Relaxed structures from a DFT study of an adlayer of NH on Si-terminated IrSi(011) (axes b < a < c)

They can include metastable forms and reference structures, such as a clean host or a free molecule. Learned potentials proposed many of the starting structures, and made any amorphous part.

A slab (H8Ir48N8Si48), relaxed in rev-vdW-DF2 with the first 48 atoms held:
112
Lattice="13.176 0 0 -5.5698 11.9409 0 0 0 25" pbc="T T F"
Si 6.923 2.416 6
Si -0.296 2.818 6
Si 2.237 5.401 6
Si 8.194 5.803 6
Si -2.449 8.386 6
Si 3.507 8.788 6
Si 6.04 11.371 6
Si -1.179 11.774 6
Ir 0.398 0.6 6.788
Ir 4.62 2.107 6.788
Ir 8.888 3.585 6.788
Ir -0.066 5.092 6.788
Ir 4.201 6.571 6.788
Ir 8.423 8.078 6.788
Ir -0.485 9.556 6.788
Ir 3.737 11.063 6.788
Ir 6.696 0.194 7.05
Ir 10.963 1.672 7.05
Ir 2.009 3.179 7.05
Ir 6.277 4.657 7.05
Ir -2.677 6.164 7.05
Ir 1.59 7.643 7.05
Ir 5.812 9.15 7.05
Ir -3.096 10.628 7.05
Si 2.703 0.961 7.837
Si 8.66 1.364 7.837
Si 11.193 3.947 7.837
Si 3.973 4.349 7.837
Si 6.506 6.932 7.837
Si -0.713 7.334 7.837
Si 1.82 9.917 7.837
Si 7.777 10.319 7.837
Si 12.434 0.724 8.916
Si 5.215 1.126 8.916
Si 7.747 3.709 8.916
Si 0.528 4.111 8.916
Si 3.061 6.694 8.916
Si 9.018 7.096 8.916
Si -1.625 9.68 8.916
Si 4.331 10.082 8.916
Ir 10.131 0.415 9.704
Ir 1.222 1.894 9.704
Ir 5.444 3.401 9.704
Ir 9.712 4.879 9.704
Ir 0.758 6.386 9.704
Ir 5.025 7.864 9.704
Ir -3.929 9.371 9.704
Ir 0.339 10.849 9.704
Ir -1.865 7.46 9.883
Ir 2.416 8.926 9.916
Ir 6.616 10.437 9.884
Ir -2.273 11.907 9.944
Ir 7.525 1.51 9.951
Ir 11.793 2.96 10.021
Ir 2.838 4.493 9.953
Ir 7.097 5.918 9.966
Si 3.509 2.253 10.663
Si -1.191 5.264 10.667
Si 7.311 8.231 10.665
Si 0.109 8.6 10.7
Si 2.621 11.21 10.667
Si -4.567 11.575 10.702
Si 9.505 2.643 10.757
Si 4.827 5.623 10.77
Si -0.053 1.863 11.82
Si 5.952 2.369 11.805
Si 8.468 4.885 11.836
Si 1.286 5.327 11.804
Si 3.787 7.856 11.831
Si -3.351 8.291 11.809
Si 5.088 11.307 11.791
Si -0.935 10.884 11.858
Ir 6.641 0.035 12.419
Ir 1.944 2.99 12.384
Ir -2.638 6.065 12.407
Ir 5.794 9.019 12.418
Ir 1.456 7.65 12.493
Ir 10.855 1.631 12.59
Ir 6.178 4.651 12.611
Ir -3.227 10.575 12.573
Ir 4.045 1.188 12.697
Ir 8.205 2.653 12.72
Ir -0.63 4.085 12.672
Ir 3.508 5.647 12.732
Ir 7.887 7.143 12.671
Ir -1.137 8.656 12.731
Ir 3.175 10.117 12.682
Ir 7.387 11.62 12.693
Si 1.73 0.823 13.431
Si 0.863 9.796 13.398
Si 10.27 3.911 13.488
Si -0.417 6.463 13.497
Si 5.626 6.869 13.506
Si 8.313 9.23 13.685
Si 9.107 0.13 13.884
Si 4.351 3.159 13.901
N 7.582 0.964 14.015
N 2.812 3.961 14.011
N 6.775 10.005 14.033
N -0.064 5.114 14.524
N 10.502 0.842 14.563
N 9.013 3.456 14.566
N 5.751 3.864 14.579
N 4.319 6.488 14.566
H 2.189 4.324 14.743
H 7.09 1.383 14.809
H 8.388 4.201 14.9
H 3.746 7.288 14.863
H 6.271 10.313 14.868
H 10.28 1.622 15.199
H 5.508 4.645 15.207
H -0.757 4.923 15.259

A slab (H8Ir48N8Si48), relaxed in rev-vdW-DF2 with the first 48 atoms held:
112
Lattice="13.176 0 0 -5.5698 11.9409 0 0 0 25" pbc="T T F"
Si 6.923 2.416 6
Si -0.296 2.818 6
Si 2.237 5.401 6
Si 8.194 5.803 6
Si -2.449 8.386 6
Si 3.507 8.788 6
Si 6.04 11.371 6
Si -1.179 11.774 6
Ir 0.398 0.6 6.788
Ir 4.62 2.107 6.788
Ir 8.888 3.585 6.788
Ir -0.066 5.092 6.788
Ir 4.201 6.571 6.788
Ir 8.423 8.078 6.788
Ir -0.485 9.556 6.788
Ir 3.737 11.063 6.788
Ir 6.696 0.194 7.05
Ir 10.963 1.672 7.05
Ir 2.009 3.179 7.05
Ir 6.277 4.657 7.05
Ir -2.677 6.164 7.05
Ir 1.59 7.643 7.05
Ir 5.812 9.15 7.05
Ir -3.096 10.628 7.05
Si 2.703 0.961 7.837
Si 8.66 1.364 7.837
Si 11.193 3.947 7.837
Si 3.973 4.349 7.837
Si 6.506 6.932 7.837
Si -0.713 7.334 7.837
Si 1.82 9.917 7.837
Si 7.777 10.319 7.837
Si 12.434 0.724 8.916
Si 5.215 1.126 8.916
Si 7.747 3.709 8.916
Si 0.528 4.111 8.916
Si 3.061 6.694 8.916
Si 9.018 7.096 8.916
Si -1.625 9.68 8.916
Si 4.331 10.082 8.916
Ir 10.131 0.415 9.704
Ir 1.222 1.894 9.704
Ir 5.444 3.401 9.704
Ir 9.712 4.879 9.704
Ir 0.758 6.386 9.704
Ir 5.025 7.864 9.704
Ir -3.929 9.371 9.704
Ir 0.339 10.849 9.704
Ir 7.519 1.508 9.946
Ir 11.781 2.935 9.911
Ir 2.844 4.504 9.937
Ir -1.868 7.447 9.882
Ir 2.404 8.907 9.923
Ir 6.646 10.464 9.931
Ir 7.102 5.931 9.979
Ir -2.27 11.911 9.972
Si 3.497 2.272 10.657
Si 9.506 2.653 10.71
Si -1.191 5.229 10.667
Si 7.316 8.233 10.664
Si 0.111 8.582 10.718
Si 2.621 11.205 10.664
Si 4.817 5.629 10.777
Si -4.557 11.599 10.753
Si -0.05 1.881 11.83
Si 5.965 2.377 11.796
Si 8.485 4.881 11.835
Si 1.292 5.346 11.817
Si 3.76 7.86 11.842
Si -3.362 8.31 11.808
Si -0.911 10.902 11.836
Si 5.102 11.286 11.778
Ir 1.948 3.023 12.386
Ir -2.648 6.074 12.428
Ir 5.775 8.981 12.388
Ir 6.665 0.058 12.458
Ir 10.81 1.656 12.519
Ir -3.178 10.613 12.549
Ir 6.181 4.654 12.594
Ir 1.455 7.643 12.598
Ir 4.067 1.202 12.682
Ir 8.207 2.658 12.689
Ir -0.629 4.137 12.687
Ir 7.891 7.129 12.672
Ir -1.118 8.68 12.725
Ir 3.191 10.151 12.681
Ir 7.315 11.597 12.732
Ir 3.501 5.646 12.757
Si -0.435 6.401 13.392
Si 0.874 9.83 13.396
Si 1.812 0.876 13.482
Si 10.304 3.856 13.528
Si 5.628 6.854 13.488
Si 9.188 0.327 13.682
Si 4.389 3.166 13.878
Si 8.256 9.071 13.884
N 7.613 1.016 14.036
N 2.842 3.954 14.037
N 6.719 9.894 14.021
N 8.971 3.479 14.539
N -3.501 9.781 14.515
N 0.529 0.498 14.563
N 5.778 3.868 14.58
N 4.342 6.498 14.578
H 7.161 1.444 14.848
H 8.355 4.25 14.833
H -0.046 1.301 14.852
H 2.328 4.283 14.855
H 3.781 7.31 14.868
H 6.224 10.224 14.852
H 5.523 4.651 15.2
H -3.665 10.541 15.189

A slab (H8Ir48N8Si48), relaxed in rev-vdW-DF2 with the first 48 atoms held:
112
Lattice="13.176 0 0 -5.5698 11.9409 0 0 0 25" pbc="T T F"
Si 6.923 2.416 6
Si -0.296 2.818 6
Si 2.237 5.401 6
Si 8.194 5.803 6
Si -2.449 8.386 6
Si 3.507 8.788 6
Si 6.04 11.371 6
Si -1.179 11.774 6
Ir 0.398 0.6 6.788
Ir 4.62 2.107 6.788
Ir 8.888 3.585 6.788
Ir -0.066 5.092 6.788
Ir 4.201 6.571 6.788
Ir 8.423 8.078 6.788
Ir -0.485 9.556 6.788
Ir 3.737 11.063 6.788
Ir 6.696 0.194 7.05
Ir 10.963 1.672 7.05
Ir 2.009 3.179 7.05
Ir 6.277 4.657 7.05
Ir -2.677 6.164 7.05
Ir 1.59 7.643 7.05
Ir 5.812 9.15 7.05
Ir -3.096 10.628 7.05
Si 2.703 0.961 7.837
Si 8.66 1.364 7.837
Si 11.193 3.947 7.837
Si 3.973 4.349 7.837
Si 6.506 6.932 7.837
Si -0.713 7.334 7.837
Si 1.82 9.917 7.837
Si 7.777 10.319 7.837
Si 12.434 0.724 8.916
Si 5.215 1.126 8.916
Si 7.747 3.709 8.916
Si 0.528 4.111 8.916
Si 3.061 6.694 8.916
Si 9.018 7.096 8.916
Si -1.625 9.68 8.916
Si 4.331 10.082 8.916
Ir 10.131 0.415 9.704
Ir 1.222 1.894 9.704
Ir 5.444 3.401 9.704
Ir 9.712 4.879 9.704
Ir 0.758 6.386 9.704
Ir 5.025 7.864 9.704
Ir -3.929 9.371 9.704
Ir 0.339 10.849 9.704
Ir 7.525 1.503 9.938
Ir -1.854 7.476 9.923
Ir 2.414 8.925 9.935
Ir 6.614 10.436 9.884
Ir -2.295 11.881 9.924
Ir 11.782 2.931 9.96
Ir 2.835 4.487 9.955
Ir 7.122 5.962 9.967
Si -1.175 5.238 10.649
Si 3.496 2.233 10.66
Si 4.816 5.63 10.688
Si 7.313 8.245 10.695
Si 0.119 8.618 10.726
Si 2.622 11.21 10.67
Si -4.576 11.577 10.729
Si 9.506 2.632 10.762
Si -0.027 1.914 11.834
Si 5.978 2.295 11.805
Si 8.459 4.841 11.822
Si 1.299 5.297 11.802
Si 3.772 7.902 11.825
Si -3.42 8.308 11.784
Si -0.952 10.823 11.839
Si 5.102 11.301 11.795
Ir 2.034 3.057 12.442
Ir -2.692 5.979 12.382
Ir 5.808 8.992 12.432
Ir 1.061 11.929 12.394
Ir 6.102 4.633 12.473
Ir 1.44 7.615 12.513
Ir 10.861 1.652 12.576
Ir -3.264 10.579 12.629
Ir 4.049 1.137 12.671
Ir 8.183 2.641 12.73
Ir -0.592 4.158 12.667
Ir 3.489 5.646 12.686
Ir 7.885 7.034 12.696
Ir -1.199 8.602 12.72
Ir 3.182 10.118 12.694
Ir 7.378 11.672 12.712
Si 1.727 0.879 13.414
Si 4.294 3.395 13.406
Si 10.319 3.855 13.493
Si 5.611 6.805 13.492
Si 0.933 9.765 13.531
Si -0.208 6.289 13.677
Si 9.091 0.143 13.879
Si 8.407 9.301 13.891
N 7.547 0.941 14.022
N -1.803 6.928 14.016
N 6.802 10.009 13.997
N 4.25 6.489 14.51
N 10.499 0.833 14.55
N 9.012 3.492 14.555
N 8.601 7.762 14.633
N -0.404 9.448 14.563
H 3.703 7.328 14.749
H 7.049 1.286 14.844
H 8.451 4.306 14.84
H -2.416 7.227 14.787
H -0.97 10.267 14.823
H 6.263 10.326 14.807
H 10.312 1.601 15.209
H 7.91 7.547 15.362

A slab (H8Ir48N8Si48), relaxed in rev-vdW-DF2 with the first 48 atoms held:
112
Lattice="13.176 0 0 -5.5698 11.9409 0 0 0 25" pbc="T T F"
Si 6.923 2.416 6
Si -0.296 2.818 6
Si 2.237 5.401 6
Si 8.194 5.803 6
Si -2.449 8.386 6
Si 3.507 8.788 6
Si 6.04 11.371 6
Si -1.179 11.774 6
Ir 0.398 0.6 6.788
Ir 4.62 2.107 6.788
Ir 8.888 3.585 6.788
Ir -0.066 5.092 6.788
Ir 4.201 6.571 6.788
Ir 8.423 8.078 6.788
Ir -0.485 9.556 6.788
Ir 3.737 11.063 6.788
Ir 6.696 0.194 7.05
Ir 10.963 1.672 7.05
Ir 2.009 3.179 7.05
Ir 6.277 4.657 7.05
Ir -2.677 6.164 7.05
Ir 1.59 7.643 7.05
Ir 5.812 9.15 7.05
Ir -3.096 10.628 7.05
Si 2.703 0.961 7.837
Si 8.66 1.364 7.837
Si 11.193 3.947 7.837
Si 3.973 4.349 7.837
Si 6.506 6.932 7.837
Si -0.713 7.334 7.837
Si 1.82 9.917 7.837
Si 7.777 10.319 7.837
Si 12.434 0.724 8.916
Si 5.215 1.126 8.916
Si 7.747 3.709 8.916
Si 0.528 4.111 8.916
Si 3.061 6.694 8.916
Si 9.018 7.096 8.916
Si -1.625 9.68 8.916
Si 4.331 10.082 8.916
Ir 10.131 0.415 9.704
Ir 1.222 1.894 9.704
Ir 5.444 3.401 9.704
Ir 9.712 4.879 9.704
Ir 0.758 6.386 9.704
Ir 5.025 7.864 9.704
Ir -3.929 9.371 9.704
Ir 0.339 10.849 9.704
Ir 7.52 1.504 9.936
Ir 11.784 2.931 9.92
Ir 2.837 4.49 9.937
Ir 7.106 5.939 9.913
Ir -1.858 7.472 9.929
Ir 2.409 8.908 9.918
Ir 6.647 10.464 9.94
Ir -2.288 11.883 9.952
Si 3.496 2.244 10.66
Si 9.501 2.644 10.726
Si -1.187 5.228 10.665
Si 4.814 5.628 10.697
Si 7.313 8.219 10.666
Si 0.125 8.617 10.71
Si 2.617 11.204 10.667
Si -4.556 11.599 10.768
Si -0.031 1.889 11.839
Si 5.98 2.318 11.81
Si 8.461 4.863 11.828
Si 1.289 5.283 11.794
Si 3.744 7.891 11.825
Si -3.417 8.314 11.795
Si -0.929 10.843 11.836
Si 5.106 11.273 11.782
Ir 6.654 0.007 12.425
Ir 2.03 3.058 12.418
Ir -2.714 5.987 12.425
Ir 5.76 8.95 12.39
Ir 10.797 1.653 12.524
Ir 6.115 4.662 12.476
Ir 1.438 7.599 12.504
Ir -3.212 10.606 12.594
Ir 4.072 1.157 12.68
Ir 8.174 2.658 12.713
Ir -0.609 4.141 12.682
Ir 3.476 5.637 12.697
Ir 7.868 7.114 12.692
Ir -1.179 8.598 12.684
Ir 3.194 10.136 12.686
Ir 7.303 11.613 12.738
Si 4.288 3.413 13.4
Si 1.799 0.909 13.495
Si 10.318 3.815 13.542
Si 5.626 6.795 13.529
Si 0.944 9.774 13.531
Si 9.161 0.326 13.662
Si -0.193 6.271 13.674
Si 8.207 9.088 13.881
N 7.576 0.98 14.035
N -1.777 6.938 14.028
N 6.667 9.901 14.012
N 4.229 6.503 14.502
N -0.398 9.414 14.534
N 0.507 0.51 14.565
N 8.956 3.512 14.552
N -3.601 9.833 14.577
H 3.683 7.346 14.731
H 8.403 4.345 14.797
H -1.016 10.18 14.834
H 6.159 10.23 14.835
H -0.06 1.314 14.864
H 7.123 1.311 14.888
H -2.22 7.356 14.851
H -3.874 10.615 15.192

A slab (H12Ir48N12Si48), relaxed in rev-vdW-DF2 with the first 48 atoms held:
120
Lattice="13.176 0 0 -5.5698 11.9409 0 0 0 25" pbc="T T F"
Si 6.923 2.416 6
Si -0.296 2.818 6
Si 2.237 5.401 6
Si 8.194 5.803 6
Si -2.449 8.386 6
Si 3.507 8.788 6
Si 6.04 11.371 6
Si -1.179 11.774 6
Ir 0.398 0.6 6.788
Ir 4.62 2.107 6.788
Ir 8.888 3.585 6.788
Ir -0.066 5.092 6.788
Ir 4.201 6.571 6.788
Ir 8.423 8.078 6.788
Ir -0.485 9.556 6.788
Ir 3.737 11.063 6.788
Ir 6.696 0.194 7.05
Ir 10.963 1.672 7.05
Ir 2.009 3.179 7.05
Ir 6.277 4.657 7.05
Ir -2.677 6.164 7.05
Ir 1.59 7.643 7.05
Ir 5.812 9.15 7.05
Ir -3.096 10.628 7.05
Si 2.703 0.961 7.837
Si 8.66 1.364 7.837
Si 11.193 3.947 7.837
Si 3.973 4.349 7.837
Si 6.506 6.932 7.837
Si -0.713 7.334 7.837
Si 1.82 9.917 7.837
Si 7.777 10.319 7.837
Si 12.434 0.724 8.916
Si 5.215 1.126 8.916
Si 7.747 3.709 8.916
Si 0.528 4.111 8.916
Si 3.061 6.694 8.916
Si 9.018 7.096 8.916
Si -1.625 9.68 8.916
Si 4.331 10.082 8.916
Ir 10.131 0.415 9.704
Ir 1.222 1.894 9.704
Ir 5.444 3.401 9.704
Ir 9.712 4.879 9.704
Ir 0.758 6.386 9.704
Ir 5.025 7.864 9.704
Ir -3.929 9.371 9.704
Ir 0.339 10.849 9.704
Ir 7.521 1.506 9.93
Ir 2.835 4.492 9.93
Ir -1.852 7.477 9.93
Ir 6.638 10.462 9.93
Ir 11.781 2.939 9.978
Ir 7.094 5.924 9.978
Ir 2.408 8.909 9.978
Ir -2.278 11.894 9.978
Si 3.494 2.264 10.653
Si -1.192 5.249 10.653
Si 7.298 8.234 10.653
Si 2.611 11.219 10.653
Si 9.505 2.63 10.754
Si 4.818 5.615 10.754
Si 0.132 8.6 10.754
Si -4.555 11.585 10.754
Si -0.053 1.856 11.815
Si 5.948 2.358 11.788
Si 8.437 4.841 11.815
Si 1.261 5.343 11.788
Si 3.751 7.827 11.815
Si -3.425 8.329 11.788
Si -0.936 10.811 11.815
Si 5.064 11.314 11.788
Ir 6.615 0.025 12.378
Ir 1.929 3.01 12.378
Ir -2.758 5.995 12.378
Ir 5.732 8.981 12.378
Ir 10.865 1.643 12.599
Ir 6.178 4.628 12.599
Ir 1.492 7.614 12.599
Ir -3.195 10.598 12.599
Ir 4.044 1.163 12.666
Ir 8.191 2.612 12.712
Ir -0.643 4.149 12.666
Ir 3.505 5.599 12.711
Ir 7.847 7.134 12.666
Ir -1.182 8.583 12.711
Ir 3.16 10.12 12.666
Ir 7.307 11.568 12.711
Si 1.792 0.875 13.49
Si 10.282 3.86 13.49
Si 5.595 6.846 13.49
Si 0.909 9.831 13.49
Si 9.06 0.122 13.885
Si 4.374 3.106 13.885
Si -0.313 6.092 13.884
Si 8.176 9.078 13.884
N 7.528 0.939 14.019
N 2.842 3.924 14.018
N -1.845 6.909 14.019
N 6.645 9.894 14.019
N 0.509 0.464 14.549
N 8.999 3.449 14.549
N 4.312 6.435 14.549
N -0.374 9.42 14.549
N 10.45 0.845 14.565
N 5.764 3.831 14.565
N 1.077 6.815 14.565
N -3.608 9.801 14.564
H 7.031 1.361 14.808
H 2.346 4.346 14.807
H -2.341 7.332 14.807
H 6.148 10.317 14.808
H -0.121 1.21 14.87
H 8.368 4.195 14.87
H 3.681 7.18 14.87
H -1.005 10.166 14.869
H 10.194 1.625 15.189
H 5.506 4.611 15.188
H 0.821 7.596 15.188
H -3.865 10.58 15.189

A slab (H12Ir48N12Si48), relaxed in rev-vdW-DF2 with the first 48 atoms held:
120
Lattice="13.176 0 0 -5.5698 11.9409 0 0 0 25" pbc="T T F"
Si 6.923 2.416 6
Si -0.296 2.818 6
Si 2.237 5.401 6
Si 8.194 5.803 6
Si -2.449 8.386 6
Si 3.507 8.788 6
Si 6.04 11.371 6
Si -1.179 11.774 6
Ir 0.398 0.6 6.788
Ir 4.62 2.107 6.788
Ir 8.888 3.585 6.788
Ir -0.066 5.092 6.788
Ir 4.201 6.571 6.788
Ir 8.423 8.078 6.788
Ir -0.485 9.556 6.788
Ir 3.737 11.063 6.788
Ir 6.696 0.194 7.05
Ir 10.963 1.672 7.05
Ir 2.009 3.179 7.05
Ir 6.277 4.657 7.05
Ir -2.677 6.164 7.05
Ir 1.59 7.643 7.05
Ir 5.812 9.15 7.05
Ir -3.096 10.628 7.05
Si 2.703 0.961 7.837
Si 8.66 1.364 7.837
Si 11.193 3.947 7.837
Si 3.973 4.349 7.837
Si 6.506 6.932 7.837
Si -0.713 7.334 7.837
Si 1.82 9.917 7.837
Si 7.777 10.319 7.837
Si 12.434 0.724 8.916
Si 5.215 1.126 8.916
Si 7.747 3.709 8.916
Si 0.528 4.111 8.916
Si 3.061 6.694 8.916
Si 9.018 7.096 8.916
Si -1.625 9.68 8.916
Si 4.331 10.082 8.916
Ir 10.131 0.415 9.704
Ir 1.222 1.894 9.704
Ir 5.444 3.401 9.704
Ir 9.712 4.879 9.704
Ir 0.758 6.386 9.704
Ir 5.025 7.864 9.704
Ir -3.929 9.371 9.704
Ir 0.339 10.849 9.704
Ir 7.517 1.502 9.926
Ir 2.834 4.486 9.932
Ir -1.85 7.47 9.924
Ir 6.625 10.456 9.922
Ir -2.276 11.897 9.937
Ir 11.781 2.938 9.969
Ir 7.104 5.942 10.025
Ir 2.407 8.907 9.977
Si -1.177 5.239 10.644
Si 3.495 2.248 10.657
Si 9.498 2.631 10.744
Si 7.299 8.248 10.68
Si 2.607 11.215 10.652
Si -4.561 11.597 10.708
Si 4.814 5.612 10.752
Si 0.127 8.597 10.763
Si -0.05 1.858 11.811
Si 5.934 2.33 11.787
Si 8.431 4.825 11.818
Si 1.268 5.331 11.794
Si 3.758 7.832 11.822
Si -3.419 8.281 11.768
Si -0.947 10.793 11.816
Si 5.05 11.287 11.785
Ir -2.73 5.952 12.341
Ir 6.609 0.011 12.379
Ir 1.933 2.986 12.38
Ir 5.769 8.969 12.413
Ir -3.268 10.579 12.518
Ir 10.849 1.632 12.563
Ir 6.157 4.591 12.595
Ir 1.481 7.61 12.599
Ir 4.026 1.125 12.674
Ir 8.185 2.601 12.705
Ir -0.627 4.133 12.664
Ir 3.505 5.594 12.71
Ir 7.878 7.055 12.667
Ir -1.204 8.579 12.727
Ir 3.156 10.108 12.666
Ir 7.287 11.587 12.659
Si 1.793 0.804 13.521
Si 10.288 3.84 13.472
Si 5.587 6.829 13.463
Si 0.898 9.815 13.492
Si 9.057 0.107 13.886
Si 4.368 3.079 13.882
Si -0.334 6.088 13.89
Si 8.415 9.332 13.866
N 7.526 0.926 14.016
N 2.842 3.906 14.013
N -1.871 6.89 13.995
N 6.76 9.927 13.974
N 0.454 0.45 14.53
N 10.451 0.843 14.541
N 9.005 3.441 14.536
N 5.757 3.805 14.564
N 4.326 6.416 14.552
N 1.059 6.812 14.564
N 8.622 7.784 14.597
N -0.396 9.437 14.559
H -2.554 7.208 14.704
H -0.169 1.21 14.833
H 7.03 1.352 14.803
H 2.348 4.33 14.803
H -0.98 10.233 14.845
H 6.279 10.331 14.783
H 8.385 4.195 14.858
H 3.703 7.167 14.877
H 10.193 1.63 15.157
H 5.494 4.591 15.179
H 0.804 7.591 15.19
H 7.933 7.579 15.331

A slab (H12Ir48N12Si48), relaxed in rev-vdW-DF2 with the first 48 atoms held:
120
Lattice="13.176 0 0 -5.5698 11.9409 0 0 0 25" pbc="T T F"
Si 6.923 2.416 6
Si -0.296 2.818 6
Si 2.237 5.401 6
Si 8.194 5.803 6
Si -2.449 8.386 6
Si 3.507 8.788 6
Si 6.04 11.371 6
Si -1.179 11.774 6
Ir 0.398 0.6 6.788
Ir 4.62 2.107 6.788
Ir 8.888 3.585 6.788
Ir -0.066 5.092 6.788
Ir 4.201 6.571 6.788
Ir 8.423 8.078 6.788
Ir -0.485 9.556 6.788
Ir 3.737 11.063 6.788
Ir 6.696 0.194 7.05
Ir 10.963 1.672 7.05
Ir 2.009 3.179 7.05
Ir 6.277 4.657 7.05
Ir -2.677 6.164 7.05
Ir 1.59 7.643 7.05
Ir 5.812 9.15 7.05
Ir -3.096 10.628 7.05
Si 2.703 0.961 7.837
Si 8.66 1.364 7.837
Si 11.193 3.947 7.837
Si 3.973 4.349 7.837
Si 6.506 6.932 7.837
Si -0.713 7.334 7.837
Si 1.82 9.917 7.837
Si 7.777 10.319 7.837
Si 12.434 0.724 8.916
Si 5.215 1.126 8.916
Si 7.747 3.709 8.916
Si 0.528 4.111 8.916
Si 3.061 6.694 8.916
Si 9.018 7.096 8.916
Si -1.625 9.68 8.916
Si 4.331 10.082 8.916
Ir 10.131 0.415 9.704
Ir 1.222 1.894 9.704
Ir 5.444 3.401 9.704
Ir 9.712 4.879 9.704
Ir 0.758 6.386 9.704
Ir 5.025 7.864 9.704
Ir -3.929 9.371 9.704
Ir 0.339 10.849 9.704
Ir 7.52 1.513 9.94
Ir 2.842 4.498 9.93
Ir -1.856 7.484 9.926
Ir 2.422 8.927 9.904
Ir 6.637 10.466 9.929
Ir -2.292 11.866 9.928
Ir 11.794 2.947 10.024
Ir 7.098 5.923 9.981
Si 3.502 2.262 10.611
Si -1.196 5.258 10.66
Si 7.301 8.234 10.663
Si 0.12 8.618 10.681
Si 2.615 11.211 10.664
Si 9.501 2.638 10.754
Si 4.834 5.608 10.791
Si -4.55 11.594 10.786
Si 5.932 2.377 11.837
Si 8.443 4.862 11.836
Si 1.284 5.296 11.787
Si 3.769 7.828 11.815
Si -3.43 8.315 11.808
Si -0.947 10.859 11.816
Si 5.069 11.289 11.786
Si -0.027 1.814 11.858
Ir 1.941 2.974 12.331
Ir 6.628 0.001 12.382
Ir -2.66 6.048 12.394
Ir 1.42 7.643 12.42
Ir 5.756 8.984 12.399
Ir 4.048 1.166 12.555
Ir 10.845 1.626 12.578
Ir 6.167 4.63 12.641
Ir -3.202 10.611 12.583
Ir 8.195 2.626 12.717
Ir -0.64 4.064 12.654
Ir 3.494 5.643 12.724
Ir 7.861 7.122 12.678
Ir -1.218 8.599 12.687
Ir 3.161 10.089 12.68
Ir 7.297 11.539 12.714
Si 10.258 3.917 13.478
Si -0.388 6.439 13.5
Si 5.587 6.83 13.512
Si 0.926 9.766 13.515
Si 9.07 0.114 13.878
Si 2.006 1.073 13.922
N 2.767 4.028 13.926
Si 8.197 9.041 13.926
N 7.536 0.932 14.008
N 6.663 9.856 14.056
Si 4.046 2.846 14.236
N 0.497 0.46 14.45
N 5.536 3.697 14.482
N -0.069 5.082 14.525
N -0.422 9.406 14.52
N -3.612 9.858 14.543
N 10.455 0.856 14.554
N 9.009 3.443 14.561
H 2.043 4.324 14.601
N 4.292 6.468 14.585
H 7.04 1.374 14.788
H -1.037 10.174 14.82
H 6.16 10.27 14.845
H -0.188 1.087 14.888
H 8.395 4.2 14.892
H 3.707 7.264 14.87
H -3.917 10.639 15.146
H 10.188 1.645 15.164
N 3.11 1.656 15.191
H 5.384 4.468 15.15
H -0.769 4.901 15.255
H 3.178 1.351 16.163

A slab (H12Ir48N12Si48), relaxed in rev-vdW-DF2 with the first 48 atoms held:
120
Lattice="13.176 0 0 -5.5698 11.9409 0 0 0 25" pbc="T T F"
Si 6.923 2.416 6
Si -0.296 2.818 6
Si 2.237 5.401 6
Si 8.194 5.803 6
Si -2.449 8.386 6
Si 3.507 8.788 6
Si 6.04 11.371 6
Si -1.179 11.774 6
Ir 0.398 0.6 6.788
Ir 4.62 2.107 6.788
Ir 8.888 3.585 6.788
Ir -0.066 5.092 6.788
Ir 4.201 6.571 6.788
Ir 8.423 8.078 6.788
Ir -0.485 9.556 6.788
Ir 3.737 11.063 6.788
Ir 6.696 0.194 7.05
Ir 10.963 1.672 7.05
Ir 2.009 3.179 7.05
Ir 6.277 4.657 7.05
Ir -2.677 6.164 7.05
Ir 1.59 7.643 7.05
Ir 5.812 9.15 7.05
Ir -3.096 10.628 7.05
Si 2.703 0.961 7.837
Si 8.66 1.364 7.837
Si 11.193 3.947 7.837
Si 3.973 4.349 7.837
Si 6.506 6.932 7.837
Si -0.713 7.334 7.837
Si 1.82 9.917 7.837
Si 7.777 10.319 7.837
Si 12.434 0.724 8.916
Si 5.215 1.126 8.916
Si 7.747 3.709 8.916
Si 0.528 4.111 8.916
Si 3.061 6.694 8.916
Si 9.018 7.096 8.916
Si -1.625 9.68 8.916
Si 4.331 10.082 8.916
Ir 10.131 0.415 9.704
Ir 1.222 1.894 9.704
Ir 5.444 3.401 9.704
Ir 9.712 4.879 9.704
Ir 0.758 6.386 9.704
Ir 5.025 7.864 9.704
Ir -3.929 9.371 9.704
Ir 0.339 10.849 9.704
Ir 7.509 1.503 9.929
Ir 2.837 4.491 9.927
Ir -1.864 7.474 9.927
Ir 2.406 8.901 9.928
Ir 6.64 10.459 9.932
Ir -2.297 11.859 9.928
Ir -1.374 2.957 9.989
Ir 7.091 5.921 9.973
Si 3.506 2.253 10.602
Si 9.494 2.643 10.704
Si -1.191 5.254 10.684
Si 7.301 8.227 10.66
Si 0.118 8.614 10.71
Si 2.609 11.203 10.656
Si 4.824 5.609 10.786
Si -4.551 11.591 10.799
Si 5.915 2.357 11.827
Si 8.426 4.852 11.829
Si 1.269 5.272 11.766
Si 3.742 7.813 11.825
Si -3.438 8.336 11.795
Si -0.927 10.817 11.802
Si 5.089 11.236 11.769
Si -0.034 1.803 11.856
Ir 1.954 2.937 12.324
Ir 6.649 0.002 12.404
Ir -2.726 5.966 12.408
Ir 5.743 8.949 12.395
Ir 4.056 1.128 12.535
Ir 10.779 1.597 12.497
Ir 1.397 7.588 12.504
Ir 6.157 4.611 12.618
Ir -3.217 10.655 12.624
Ir 8.174 2.611 12.672
Ir -0.62 4.038 12.667
Ir 3.482 5.613 12.72
Ir 7.859 7.13 12.678
Ir -1.211 8.625 12.675
Ir 3.167 10.09 12.66
Ir 7.273 11.55 12.727
Si 10.271 3.794 13.48
Si 5.577 6.8 13.511
Si 0.922 9.771 13.517
Si 9.153 0.272 13.658
Si 1.992 0.998 13.893
N 2.797 3.969 13.915
Si -0.085 6.337 13.859
Si 8.18 9.075 13.892
N 7.574 0.949 14.011
N -1.735 6.941 13.966
N 6.634 9.855 14.054
Si 4.074 2.8 14.217
N 0.448 0.494 14.478
N 8.961 3.437 14.532
N 5.56 3.651 14.471
N -0.407 9.408 14.54
H 2.046 4.234 14.58
N 0.114 4.787 14.588
N 4.283 6.436 14.583
N -3.63 9.842 14.575
H -0.161 1.252 14.811
H 7.119 1.4 14.811
H 8.365 4.231 14.806
H -2.214 7.316 14.79
H -1.02 10.175 14.849
H 3.698 7.234 14.863
H 6.121 10.189 14.872
N 3.134 1.585 15.147
H 5.409 4.414 15.147
H -3.926 10.593 15.216
H -0.574 4.582 15.324
H 3.326 1.149 16.049
